Relaxed structures from a DFT study of Ru substituting for Si at the (131) twin boundary in C54 TiSi2

They can include metastable forms and reference structures, such as a clean host or a free molecule. Learned potentials proposed many of the starting structures, and made any amorphous part.

A periodic cell (RuSi95Ti48), relaxed in r2SCAN with the first 24 atoms held:
144
Lattice="6.2638 7.4844 0 -3.5063 7.4844 0 0 0 27.4326" pbc="T T T"
Ti 1.402 2.964 0.413
Si 0.336 5.353 0.404
Si -0.906 8.06 0.448
Si 3.979 8.061 0.448
Ti 2.78 10.448 0.413
Si 1.715 12.837 0.404
Si 0.205 0.773 0.925
Si 1.583 8.257 0.925
Ti -2.142 5.871 0.962
Ti 2.743 5.87 0.962
Si -1.057 3.393 1.124
Si 0.322 10.877 1.124
Si 1.327 4.375 25.55
Ti 0.109 6.912 25.626
Ti 4.994 6.912 25.626
Si 2.706 11.86 25.55
Si -0.995 9.371 25.68
Si 3.89 9.371 25.68
Si -2.344 6.435 25.895
Si 2.541 6.435 25.895
Si 0.037 1.687 26.008
Si 1.417 9.171 26.008
Ti -1.098 4.062 26.09
Ti 0.281 11.545 26.09
Ti 0.245 6.959 2.622
Ti 5.129 6.959 2.62
Si 1.446 4.486 2.728
Si -0.931 9.418 2.663
Si 3.955 9.418 2.664
Si 2.825 11.97 2.729
Ti 0.141 2.358 3.234
Si -1.005 4.816 3.234
Si 3.88 4.815 3.235
Ti 1.519 9.841 3.234
Si 2.681 7.35 3.299
Si -2.205 7.35 3.297
Ti 2.589 3.488 4.989
Si 1.41 5.963 4.966
Si 0.258 8.49 5.01
Si 5.143 8.489 5.005
Ti 3.968 10.97 4.985
Si 2.789 13.446 4.963
Ti -1.033 6.35 5.54
Ti 3.852 6.351 5.541
Si -2.19 8.823 5.509
Si 2.695 8.824 5.513
Si 0.146 3.87 5.572
Si 1.526 11.353 5.574
Si -1.137 2.456 7.215
Si 0.244 9.944 7.222
Si -2.301 4.989 7.292
Si 2.583 4.999 7.298
Ti -3.465 7.47 7.261
Ti 1.419 7.472 7.267
Ti 1.303 2.855 7.832
Si 0.136 5.335 7.808
Ti 2.684 10.336 7.841
Si 1.519 12.818 7.799
Si -1.028 7.86 7.868
Si 3.862 7.86 7.873
Ti -1.134 3.962 9.544
Si -2.297 6.443 9.516
Si 2.58 6.453 9.54
Ti 0.244 11.471 9.534
Si 0.031 1.481 9.565
Si 1.403 8.979 9.576
Si 1.306 4.344 10.141
Ti 0.138 6.838 10.138
Ti 5.023 6.827 10.123
Si -1.044 9.336 10.063
Si 3.839 9.31 10.081
Si 2.686 11.84 10.136
Si 0.022 2.956 11.881
Si -1.129 5.523 11.923
Ti -2.258 7.955 11.853
Ti 2.588 8.014 11.923
Si 1.393 10.536 11.89
Si 3.733 5.561 11.956
Si 0.153 8.463 12.214
Si 1.325 5.748 12.284
Si 5.069 8.329 12.307
Si 2.705 13.259 12.314
Ti 2.44 3.365 12.407
Ti 3.841 10.837 12.39
Ti 0.004 4.482 14.138
Si -1.189 6.877 14.109
Ti 1.329 12.061 14.133
Si 1.04 2.017 14.153
Si 3.744 6.925 14.166
Si 2.398 9.704 14.157
Ru 2.694 14.716 14.309
Si 1.201 6.733 14.601
Ti 0.054 9.124 14.711
Ti 4.812 9.304 14.714
Si 3.779 12.003 14.713
Si 2.438 4.111 14.857
Ti 2.515 8.076 16.321
Si 3.687 5.596 16.359
Ti -2.298 8.047 16.423
Si -0.047 3.035 16.483
Si -1.154 5.551 16.459
Si 1.331 10.56 16.458
Si 4.997 7.623 16.853
Ti 2.632 12.691 16.927
Ti 1.265 5.148 16.956
Si 0.124 7.635 17.011
Si -1.092 10.196 16.967
Si 3.764 10.222 16.971
Si -0.038 1.533 18.648
Ti -1.2 4.012 18.731
Si -2.375 6.49 18.739
Si 2.519 6.507 18.715
Si 1.353 9.035 18.679
Ti 0.177 11.508 18.722
Si 0.079 6.151 19.23
Si 4.958 6.175 19.2
Ti -1.088 8.633 19.238
Ti 3.793 8.643 19.24
Si 1.242 3.614 19.297
Si 2.617 11.125 19.282
Si 2.51 5.028 20.927
Si 3.892 12.507 20.942
Ti 1.335 7.494 20.984
Ti 6.217 7.488 20.981
Si 0.17 9.963 21.014
Si 5.056 9.961 21.015
Si 1.236 2.131 21.512
Si 2.617 9.623 21.51
Ti 1.447 12.106 21.542
Ti 0.073 4.619 21.55
Si -1.107 7.099 21.579
Si 3.78 7.103 21.573
Ti 2.506 3.477 23.242
Si 0.159 8.483 23.249
Ti 3.886 10.961 23.245
Si 1.353 5.965 23.279
Si 5.044 8.478 23.251
Si 2.731 13.445 23.28
Si 0.061 3.084 23.834
Si -1.079 5.603 23.77
Si 3.804 5.606 23.768
Si 1.439 10.572 23.833
Ti -2.278 8.097 23.865
Ti 2.607 8.1 23.864

A periodic cell (RuSi95Ti48), relaxed in r2SCAN with the first 24 atoms held:
144
Lattice="6.2638 7.4844 0 -3.5063 7.4844 0 0 0 27.4326" pbc="T T T"
Ti 1.402 2.964 0.413
Si 0.336 5.353 0.404
Si -0.906 8.06 0.448
Si 3.979 8.061 0.448
Ti 2.78 10.448 0.413
Si 1.715 12.837 0.404
Si 0.205 0.773 0.925
Si 1.583 8.257 0.925
Ti -2.142 5.871 0.962
Ti 2.743 5.87 0.962
Si -1.057 3.393 1.124
Si 0.322 10.877 1.124
Si 1.327 4.375 25.55
Ti 0.109 6.912 25.626
Ti 4.994 6.912 25.626
Si 2.706 11.86 25.55
Si -0.995 9.371 25.68
Si 3.89 9.371 25.68
Si -2.344 6.435 25.895
Si 2.541 6.435 25.895
Si 0.037 1.687 26.008
Si 1.417 9.171 26.008
Ti -1.098 4.062 26.09
Ti 0.281 11.545 26.09
Ti 0.287 6.973 2.623
Ti 5.173 6.972 2.625
Si 1.487 4.498 2.731
Si -0.891 9.43 2.668
Si 3.997 9.431 2.671
Si 2.868 11.984 2.734
Ti 0.187 2.379 3.217
Si -0.954 4.837 3.216
Si 3.932 4.836 3.213
Ti 1.566 9.862 3.211
Si -2.156 7.368 3.279
Si 2.728 7.369 3.276
Ti 2.68 3.522 4.977
Si 1.504 5.995 4.954
Si 0.354 8.518 4.993
Si 5.238 8.529 5.005
Ti 4.06 11.011 4.983
Si 2.885 13.487 4.963
Si 0.244 3.912 5.548
Ti -0.935 6.393 5.517
Ti 3.947 6.397 5.508
Si -2.087 8.866 5.484
Si 2.794 8.872 5.479
Si 1.618 11.395 5.541
Si -0.991 2.521 7.206
Ti -3.323 7.533 7.243
Ti 1.557 7.524 7.222
Si 0.381 9.986 7.191
Si -2.157 5.055 7.286
Si 2.721 5.053 7.267
Ti 1.456 2.919 7.804
Si 0.291 5.407 7.785
Si -0.882 7.914 7.829
Si 3.997 7.922 7.82
Ti 2.823 10.402 7.795
Si 1.664 12.893 7.765
Si 0.209 1.593 9.531
Ti -0.954 4.075 9.519
Si -2.121 6.536 9.509
Si 2.765 6.521 9.477
Si 1.586 9.028 9.535
Ti 0.404 11.497 9.46
Si -0.852 9.387 10.036
Si 4.046 9.436 10.009
Ti 5.213 6.954 10.111
Si 2.853 11.934 10.111
Ti 0.326 6.908 10.175
Si 1.501 4.543 10.263
Si 3.913 5.484 11.658
Si 1.517 10.512 11.716
Si 0.133 3.183 11.797
Ti -2.026 8.048 11.819
Ti 2.906 8.072 11.774
Si -0.85 5.609 12.047
Si 5.322 8.559 12.28
Si 2.787 13.307 12.321
Ti 2.576 3.287 12.357
Si 0.489 8.259 12.432
Ti 3.924 10.909 12.381
Ru 1.789 5.818 12.705
Si 0.842 1.988 14.016
Si 2.217 9.481 13.998
Ti 1.194 11.968 14.065
Ti -0.218 4.423 14.209
Si -1.427 6.878 14.166
Si 3.348 6.922 14.207
Ti -0.208 9.101 14.738
Ti 4.683 9.05 14.734
Si 2.344 14.138 14.695
Si 2.23 4.144 14.777
Si 0.922 6.683 14.778
Si 3.624 11.493 14.868
Si -1.37 5.499 16.393
Si 3.52 5.51 16.369
Ti -2.551 7.961 16.365
Ti 2.339 7.979 16.411
Si 1.156 10.442 16.441
Si -0.234 2.933 16.476
Ti 1.067 5.08 16.991
Si -1.287 10.105 16.969
Si 3.603 10.114 16.975
Ti 2.446 12.572 16.97
Si -0.103 7.576 17.058
Si 4.791 7.566 17.052
Si -0.168 1.479 18.69
Ti -1.345 3.947 18.721
Si -2.518 6.427 18.739
Si 2.37 6.43 18.736
Si 1.209 8.974 18.686
Ti 0.034 11.443 18.701
Si -0.067 6.098 19.247
Si 4.823 6.1 19.249
Si 1.103 3.567 19.308
Ti -1.23 8.573 19.279
Ti 3.656 8.572 19.28
Si 2.477 11.054 19.307
Si 2.416 4.978 20.936
Si 3.795 12.463 20.939
Ti 6.127 7.446 20.993
Ti 1.243 7.451 20.988
Si 0.078 9.92 21.017
Si 4.963 9.915 21.022
Si 1.151 2.097 21.535
Si 2.531 9.585 21.535
Ti -0.019 4.577 21.566
Si -1.195 7.057 21.598
Si 3.689 7.056 21.6
Ti 1.359 12.064 21.565
Ti 2.46 3.454 23.246
Si 0.113 8.457 23.25
Ti 3.84 10.937 23.249
Si 1.306 5.938 23.279
Si 4.997 8.458 23.25
Si 2.684 13.422 23.281
Si 0.019 3.067 23.848
Si -1.119 5.587 23.783
Si 3.766 5.588 23.782
Si 1.397 10.551 23.846
Ti -2.32 8.081 23.877
Ti 2.564 8.081 23.877

A periodic cell (RuSi95Ti48), relaxed in r2SCAN with the first 24 atoms held:
144
Lattice="6.2638 7.4844 0 -3.5063 7.4844 0 0 0 27.4326" pbc="T T T"
Ti 1.402 2.964 0.413
Si 0.336 5.353 0.404
Si -0.906 8.06 0.448
Si 3.979 8.061 0.448
Ti 2.78 10.448 0.413
Si 1.715 12.837 0.404
Si 0.205 0.773 0.925
Si 1.583 8.257 0.925
Ti -2.142 5.871 0.962
Ti 2.743 5.87 0.962
Si -1.057 3.393 1.124
Si 0.322 10.877 1.124
Si 1.327 4.375 25.55
Ti 0.109 6.912 25.626
Ti 4.994 6.912 25.626
Si 2.706 11.86 25.55
Si -0.995 9.371 25.68
Si 3.89 9.371 25.68
Si -2.344 6.435 25.895
Si 2.541 6.435 25.895
Si 0.037 1.687 26.008
Si 1.417 9.171 26.008
Ti -1.098 4.062 26.09
Ti 0.281 11.545 26.09
Ti 0.263 6.975 2.622
Ti 5.149 6.974 2.621
Si 1.463 4.503 2.731
Si -0.912 9.433 2.667
Si 3.973 9.433 2.666
Si 2.843 11.987 2.732
Ti 0.162 2.379 3.221
Si -0.981 4.836 3.22
Si 3.902 4.836 3.221
Ti 1.541 9.863 3.221
Si -2.183 7.369 3.282
Si 2.702 7.371 3.284
Ti 2.629 3.525 4.984
Si 1.454 5.999 4.955
Si 0.303 8.527 5.003
Si 5.185 8.527 5
Ti 4.009 11.01 4.981
Si 2.834 13.486 4.956
Ti -0.987 6.395 5.523
Ti 3.896 6.395 5.522
Si -2.143 8.863 5.487
Si 2.742 8.868 5.491
Si 0.188 3.913 5.552
Si 1.569 11.397 5.553
Si -1.07 2.512 7.203
Ti -3.4 7.526 7.246
Ti 1.484 7.525 7.237
Si 0.313 9.997 7.203
Si -2.235 5.055 7.283
Si 2.649 5.051 7.276
Ti 1.375 2.908 7.795
Si 0.209 5.401 7.78
Si -0.959 7.916 7.837
Si 3.923 7.917 7.841
Ti 2.754 10.4 7.81
Si 1.583 12.886 7.78
Si 0.107 1.567 9.529
Ti -1.055 4.047 9.5
Si -2.219 6.525 9.503
Si 2.66 6.529 9.502
Si 1.485 9.048 9.532
Ti 0.318 11.55 9.513
Si -0.955 9.431 10.041
Si 1.391 4.456 10.111
Si 3.933 9.408 10.062
Si 2.778 11.921 10.105
Ti 0.215 6.927 10.17
Ti 5.11 6.918 10.155
Si 0.08 3.095 11.748
Si 1.479 10.599 11.742
Ti 2.75 8.014 11.819
Ti -2.128 8.066 11.803
Si -1.11 5.564 11.932
Si 3.876 5.563 11.888
Si 1.324 5.808 12.249
Si 5.214 8.51 12.3
Si 0.324 8.589 12.279
Ti 2.51 3.434 12.381
Ti 3.882 10.867 12.404
Si 2.766 13.311 12.38
Si 0.856 2.011 14.002
Si 2.272 9.3 14.037
Ti -0.059 4.503 14.113
Ru 2.866 6.072 14.094
Si -1.473 6.92 14.117
Ti 1.381 11.823 14.112
Si 0.791 6.835 14.815
Ti 4.719 8.982 14.761
Ti -0.167 9.112 14.75
Si 2.222 14.107 14.753
Si 2.335 3.889 14.912
Si 3.795 11.462 14.882
Si -1.268 5.531 16.346
Ti -2.488 7.962 16.349
Si -0.153 2.961 16.436
Si 3.692 5.569 16.398
Ti 2.42 7.968 16.405
Si 1.238 10.427 16.477
Ti 1.196 5.132 16.9
Si -1.207 10.099 16.996
Si 3.68 10.092 16.977
Ti 2.57 12.549 16.974
Si -0.035 7.616 17.073
Si 4.88 7.585 17.072
Si -0.092 1.491 18.692
Ti -1.275 3.951 18.703
Si -2.445 6.43 18.738
Si 2.454 6.437 18.724
Si 1.286 8.967 18.707
Ti 0.116 11.446 18.696
Si 0.013 6.096 19.225
Si 1.178 3.588 19.285
Si 4.895 6.096 19.26
Ti -1.161 8.567 19.291
Ti 3.733 8.575 19.287
Si 2.551 11.053 19.308
Si 2.472 4.974 20.934
Si 3.846 12.462 20.935
Ti 1.291 7.444 20.985
Ti 6.18 7.451 20.989
Si 0.128 9.92 21.025
Si 5.012 9.926 21.025
Si 1.197 2.101 21.528
Si 2.578 9.578 21.532
Ti 0.032 4.583 21.556
Si -1.146 7.054 21.597
Si 3.739 7.053 21.596
Ti 1.409 12.06 21.566
Ti 2.486 3.455 23.247
Si 0.14 8.457 23.249
Ti 3.865 10.938 23.248
Si 1.333 5.939 23.279
Si 5.024 8.458 23.251
Si 2.713 13.425 23.281
Si 0.042 3.069 23.843
Si -1.095 5.584 23.78
Si 3.789 5.587 23.777
Si 1.42 10.552 23.845
Ti -2.295 8.082 23.871
Ti 2.589 8.081 23.873

A periodic cell (RuSi95Ti48), relaxed in r2SCAN with the first 24 atoms held:
144
Lattice="6.2638 7.4844 0 -3.5063 7.4844 0 0 0 27.4326" pbc="T T T"
Ti 1.402 2.964 0.413
Si 0.336 5.353 0.404
Si -0.906 8.06 0.448
Si 3.979 8.061 0.448
Ti 2.78 10.448 0.413
Si 1.715 12.837 0.404
Si 0.205 0.773 0.925
Si 1.583 8.257 0.925
Ti -2.142 5.871 0.962
Ti 2.743 5.87 0.962
Si -1.057 3.393 1.124
Si 0.322 10.877 1.124
Si 1.327 4.375 25.55
Ti 0.109 6.912 25.626
Ti 4.994 6.912 25.626
Si 2.706 11.86 25.55
Si -0.995 9.371 25.68
Si 3.89 9.371 25.68
Si -2.344 6.435 25.895
Si 2.541 6.435 25.895
Si 0.037 1.687 26.008
Si 1.417 9.171 26.008
Ti -1.098 4.062 26.09
Ti 0.281 11.545 26.09
Ti 0.254 6.969 2.621
Ti 5.139 6.969 2.621
Si 1.456 4.496 2.73
Si -0.921 9.428 2.664
Si 3.964 9.427 2.664
Si 2.833 11.981 2.727
Ti 0.152 2.372 3.226
Si -0.993 4.828 3.224
Si 3.892 4.829 3.228
Ti 1.53 9.856 3.227
Si -2.194 7.364 3.289
Si 2.691 7.362 3.288
Ti 2.61 3.512 4.984
Si 1.433 5.986 4.957
Si 0.279 8.513 5.002
Si 5.165 8.512 5.002
Ti 3.989 10.995 4.982
Si 2.81 13.469 4.954
Ti -1.011 6.377 5.525
Ti 3.874 6.379 5.529
Si -2.166 8.85 5.495
Si 2.718 8.851 5.496
Si 0.168 3.897 5.56
Si 1.548 11.38 5.56
Si -1.101 2.492 7.202
Ti -3.429 7.501 7.247
Ti 1.452 7.503 7.247
Si 0.277 9.979 7.207
Si -2.271 5.029 7.278
Si 2.614 5.037 7.291
Ti 1.338 2.893 7.816
Si 0.168 5.377 7.791
Si -0.992 7.897 7.845
Si 3.894 7.896 7.846
Ti 2.719 10.373 7.816
Si 1.552 12.862 7.787
Ti -1.091 4.009 9.526
Si -2.253 6.489 9.482
Si 2.627 6.516 9.515
Si 1.439 9.014 9.536
Ti 0.284 11.513 9.511
Si 0.057 1.552 9.555
Si -0.99 9.393 10.029
Si 3.874 9.371 10.042
Si 1.359 4.422 10.105
Si 2.734 11.888 10.105
Ti 0.181 6.879 10.165
Ti 5.071 6.894 10.166
Si 0.104 3.081 11.795
Ti -2.196 8 11.781
Si 1.457 10.589 11.797
Si 3.764 5.582 11.937
Ti 2.692 8.055 11.882
Si -1.109 5.58 11.973
Si 0.243 8.545 12.237
Ti 2.529 3.414 12.343
Si 1.36 5.78 12.324
Si 5.149 8.483 12.273
Si 2.735 13.241 12.283
Ti 3.87 10.88 12.373
Ru 0.804 1.769 13.927
Ti -0.047 4.45 14.112
Si -1.261 6.998 14.115
Si 2.344 9.616 14.074
Ti 1.324 12.019 14.117
Si 3.593 6.875 14.156
Si 2.523 14.298 14.585
Si 1.103 6.687 14.676
Ti 4.747 9.103 14.745
Ti 0.019 9.104 14.768
Si 3.764 11.565 14.838
Si 2.325 3.897 14.856
Si -1.22 5.544 16.344
Si 3.63 5.517 16.331
Ti 2.461 8.008 16.338
Si -0.028 2.955 16.377
Ti -2.398 7.99 16.399
Si 1.297 10.497 16.477
Ti 2.592 12.638 16.93
Ti 1.207 5.107 16.956
Si 0.049 7.604 17.043
Si 4.901 7.589 17.026
Si -1.127 10.126 16.998
Si 3.738 10.16 16.957
Si -0.064 1.517 18.661
Ti -1.226 3.978 18.703
Si -2.409 6.456 18.731
Si 2.478 6.46 18.722
Si 1.322 8.992 18.702
Ti 0.149 11.468 18.728
Si 0.039 6.116 19.24
Si 4.924 6.13 19.231
Si 1.208 3.588 19.299
Ti -1.122 8.59 19.274
Ti 3.764 8.598 19.266
Si 2.595 11.087 19.293
Si 2.489 4.996 20.938
Si 3.87 12.48 20.939
Ti 1.316 7.466 20.987
Ti 6.201 7.463 20.988
Si 0.152 9.937 21.024
Si 5.036 9.938 21.016
Si 1.219 2.112 21.521
Si 2.601 9.596 21.523
Ti 0.051 4.593 21.555
Si -1.125 7.072 21.591
Si 3.76 7.073 21.587
Ti 1.429 12.081 21.552
Ti 3.876 10.947 23.246
Ti 2.497 3.461 23.25
Si 1.345 5.949 23.279
Si 0.15 8.465 23.254
Si 5.034 8.466 23.251
Si 2.723 13.431 23.281
Si 0.051 3.074 23.839
Si -1.086 5.591 23.777
Si 3.798 5.593 23.775
Si 1.431 10.559 23.838
Ti -2.287 8.087 23.869
Ti 2.599 8.087 23.871

A periodic cell (RuSi95Ti48), relaxed in r2SCAN with the first 24 atoms held:
144
Lattice="6.2638 7.4844 0 -3.5063 7.4844 0 0 0 27.4326" pbc="T T T"
Ti 1.402 2.964 0.413
Si 0.336 5.353 0.404
Si -0.906 8.06 0.448
Si 3.979 8.061 0.448
Ti 2.78 10.448 0.413
Si 1.715 12.837 0.404
Si 0.205 0.773 0.925
Si 1.583 8.257 0.925
Ti -2.142 5.871 0.962
Ti 2.743 5.87 0.962
Si -1.057 3.393 1.124
Si 0.322 10.877 1.124
Si 1.327 4.375 25.55
Ti 0.109 6.912 25.626
Ti 4.994 6.912 25.626
Si 2.706 11.86 25.55
Si -0.995 9.371 25.68
Si 3.89 9.371 25.68
Si -2.344 6.435 25.895
Si 2.541 6.435 25.895
Si 0.037 1.687 26.008
Si 1.417 9.171 26.008
Ti -1.098 4.062 26.09
Ti 0.281 11.545 26.09
Ti 0.27 6.98 2.627
Ti 5.155 6.978 2.625
Si 1.467 4.507 2.734
Si -0.907 9.435 2.669
Si 3.979 9.435 2.67
Si 2.848 11.99 2.734
Ti 0.169 2.383 3.224
Si -0.975 4.841 3.219
Si 3.909 4.84 3.216
Ti 1.547 9.868 3.221
Si -2.176 7.374 3.284
Si 2.709 7.373 3.282
Ti 2.643 3.529 4.981
Si 1.468 6.006 4.958
Si 0.314 8.53 5.001
Si 5.198 8.532 5.006
Ti 4.022 11.016 4.984
Si 2.847 13.494 4.964
Ti -0.972 6.4 5.526
Ti 3.908 6.402 5.523
Si -2.128 8.871 5.491
Si 2.755 8.873 5.49
Si 1.581 11.402 5.548
Si 0.204 3.923 5.559
Si -1.046 2.523 7.204
Ti 1.506 7.531 7.246
Si 0.333 10.007 7.206
Si -2.211 5.057 7.285
Si 2.669 5.077 7.29
Ti -3.374 7.543 7.255
Ti 1.4 2.931 7.808
Si 0.228 5.416 7.787
Si -0.93 7.929 7.841
Si 3.945 7.928 7.85
Ti 2.773 10.401 7.801
Si 1.612 12.905 7.77
Si 0.143 1.602 9.532
Ti -1.026 4.066 9.511
Si -2.174 6.546 9.514
Si 2.709 6.512 9.544
Ti 0.35 11.538 9.476
Si 1.508 9.063 9.554
Si 3.957 9.42 10.035
Ti 5.166 6.959 10.108
Si -0.935 9.43 10.059
Si 2.806 11.942 10.089
Si 1.432 4.463 10.173
Ti 0.242 6.928 10.196
Si 1.426 10.751 11.739
Si 0.053 3.124 11.782
Ti -2.108 8.064 11.833
Ti 2.775 8.066 11.796
Ru 3.656 5.531 11.867
Si -1.126 5.592 11.968
Si 5.223 8.503 12.281
Si 0.373 8.595 12.279
Si 2.656 13.326 12.283
Ti 2.44 3.353 12.449
Ti 3.868 10.889 12.377
Si 1.339 5.815 12.453
Si 3.551 6.847 14.042
Si 2.251 9.496 13.992
Si 0.872 1.979 14.074
Ti -0.119 4.462 14.139
Ti 1.275 11.98 14.094
Si -1.369 6.89 14.155
Si 0.998 6.667 14.749
Ti 4.739 9.05 14.742
Ti -0.143 9.064 14.749
Si 2.442 14.147 14.723
Si 2.31 3.99 14.901
Si 3.712 11.513 14.857
Si 3.592 5.525 16.337
Ti 2.417 7.961 16.33
Si -1.297 5.499 16.382
Ti -2.477 7.955 16.386
Si -0.168 2.944 16.455
Si 1.213 10.431 16.462
Ti 1.142 5.081 16.966
Si -0.021 7.571 17.048
Si 4.856 7.562 17.037
Si -1.224 10.102 16.976
Si 3.66 10.11 16.954
Ti 2.517 12.561 16.968
Si -0.112 1.473 18.692
Ti -1.291 3.94 18.712
Si -2.462 6.421 18.736
Si 2.423 6.429 18.726
Si 1.266 8.962 18.692
Ti 0.091 11.434 18.71
Si -0.011 6.089 19.239
Si 4.874 6.098 19.234
Si 1.155 3.565 19.301
Ti -1.173 8.563 19.275
Ti 3.711 8.567 19.269
Si 2.533 11.051 19.299
Si 2.454 4.975 20.932
Si 3.833 12.456 20.937
Ti 1.278 7.443 20.986
Ti 6.163 7.442 20.987
Si 0.115 9.916 21.017
Si 5 9.915 21.018
Si 1.186 2.09 21.529
Si 2.564 9.575 21.532
Ti 0.017 4.575 21.561
Si -1.16 7.051 21.596
Si 3.725 7.052 21.593
Ti 1.394 12.059 21.558
Ti 2.479 3.451 23.247
Si 0.132 8.454 23.25
Si 5.017 8.452 23.25
Ti 3.857 10.933 23.247
Si 1.326 5.937 23.278
Si 2.705 13.419 23.278
Si 0.035 3.065 23.844
Si -1.102 5.582 23.779
Si 3.783 5.583 23.779
Si 1.413 10.55 23.843
Ti -2.302 8.079 23.873
Ti 2.583 8.079 23.873

A periodic cell (RuSi95Ti48), relaxed in r2SCAN with the first 24 atoms held:
144
Lattice="6.2638 7.4844 0 -3.5063 7.4844 0 0 0 27.4326" pbc="T T T"
Ti 1.402 2.964 0.413
Si 0.336 5.353 0.404
Si -0.906 8.06 0.448
Si 3.979 8.061 0.448
Ti 2.78 10.448 0.413
Si 1.715 12.837 0.404
Si 0.205 0.773 0.925
Si 1.583 8.257 0.925
Ti -2.142 5.871 0.962
Ti 2.743 5.87 0.962
Si -1.057 3.393 1.124
Si 0.322 10.877 1.124
Si 1.327 4.375 25.55
Ti 0.109 6.912 25.626
Ti 4.994 6.912 25.626
Si 2.706 11.86 25.55
Si -0.995 9.371 25.68
Si 3.89 9.371 25.68
Si -2.344 6.435 25.895
Si 2.541 6.435 25.895
Si 0.037 1.687 26.008
Si 1.417 9.171 26.008
Ti -1.098 4.062 26.09
Ti 0.281 11.545 26.09
Ti 0.245 6.971 2.628
Ti 5.13 6.968 2.623
Si 1.445 4.498 2.736
Si -0.93 9.427 2.67
Si 3.955 9.425 2.666
Si 2.824 11.981 2.732
Ti 0.14 2.369 3.234
Si -1.004 4.826 3.232
Si 3.88 4.825 3.236
Ti 1.52 9.852 3.235
Si -2.204 7.36 3.297
Si 2.682 7.36 3.3
Ti 2.592 3.51 4.997
Si 1.414 5.982 4.971
Si 0.262 8.511 5.017
Si 5.146 8.509 5.012
Ti 3.967 10.989 4.992
Si 2.79 13.464 4.967
Ti -1.033 6.373 5.542
Si -2.184 8.844 5.509
Si 2.698 8.842 5.509
Si 0.148 3.89 5.57
Ti 3.854 6.373 5.55
Si 1.526 11.372 5.581
Si -1.132 2.485 7.217
Si 0.253 9.966 7.237
Si -2.296 5.018 7.303
Si 2.591 5.029 7.305
Ti -3.458 7.495 7.263
Ti 1.43 7.509 7.277
Ti 1.31 2.886 7.826
Si 0.148 5.373 7.791
Ti 2.686 10.355 7.845
Si 1.523 12.853 7.821
Si -1.018 7.888 7.866
Si 3.869 7.891 7.867
Si 0.016 1.52 9.536
Ti -1.115 4.021 9.525
Si -2.293 6.476 9.53
Si 2.602 6.516 9.549
Ti 0.26 11.507 9.566
Si 1.416 9.114 9.759
Si -1.072 9.366 10.042
Si 1.319 4.405 10.117
Ti 0.152 6.872 10.127
Si 3.846 9.376 10.077
Ti 5.043 6.874 10.157
Si 2.693 11.82 10.172
Si 0.046 3.088 11.832
Si 3.795 5.524 11.934
Ti -2.262 8.045 11.913
Ti 2.663 8.032 11.948
Si -1.119 5.605 11.951
Ru 1.391 10.558 12.025
Si 0.184 8.531 12.081
Si 5.092 8.529 12.179
Si 1.36 5.792 12.267
Si 2.726 13.243 12.273
Ti 2.421 3.397 12.382
Ti 3.916 10.899 12.373
Si 1.049 2.119 14.136
Ti -0.005 4.54 14.12
Si 2.474 9.661 14.142
Si -1.201 6.934 14.162
Si 3.704 6.894 14.159
Ti 1.384 12.028 14.182
Si 1.205 6.777 14.54
Ti 0.039 9.156 14.603
Si 2.597 14.237 14.602
Ti 4.919 9.111 14.686
Si 2.434 4.123 14.846
Si 3.849 11.6 14.851
Ti 2.523 8.024 16.308
Si -1.181 5.573 16.37
Si 3.693 5.572 16.406
Ti -2.367 8.015 16.352
Si -0.056 3.005 16.451
Si 1.323 10.482 16.451
Ti 1.247 5.138 16.936
Si -1.112 10.153 16.928
Si 3.771 10.157 16.948
Ti 2.628 12.622 16.948
Si 0.089 7.639 16.98
Si 4.967 7.626 17.005
Si -0.032 1.511 18.681
Ti -1.207 3.987 18.701
Si -2.385 6.47 18.725
Si 2.5 6.469 18.723
Si 1.35 8.996 18.67
Ti 0.171 11.467 18.697
Si 0.064 6.135 19.212
Si 4.946 6.132 19.22
Ti -1.091 8.605 19.24
Ti 3.791 8.604 19.25
Si 1.236 3.598 19.279
Si 2.613 11.08 19.283
Si 2.51 5.002 20.923
Si 3.888 12.487 20.928
Ti 1.33 7.47 20.978
Ti 6.215 7.471 20.979
Si 0.166 9.945 21.006
Si 5.053 9.946 21.011
Si 1.237 2.115 21.509
Ti 0.07 4.604 21.539
Si 2.614 9.6 21.511
Ti 1.448 12.085 21.542
Si -1.11 7.08 21.577
Si 3.775 7.078 21.58
Ti 2.506 3.465 23.24
Si 0.16 8.469 23.244
Si 5.045 8.469 23.245
Ti 3.885 10.949 23.242
Si 1.354 5.953 23.273
Si 2.733 13.438 23.273
Si 0.061 3.077 23.833
Si -1.078 5.594 23.77
Si 3.806 5.594 23.77
Si 1.439 10.561 23.834
Ti -2.277 8.09 23.865
Ti 2.608 8.09 23.864
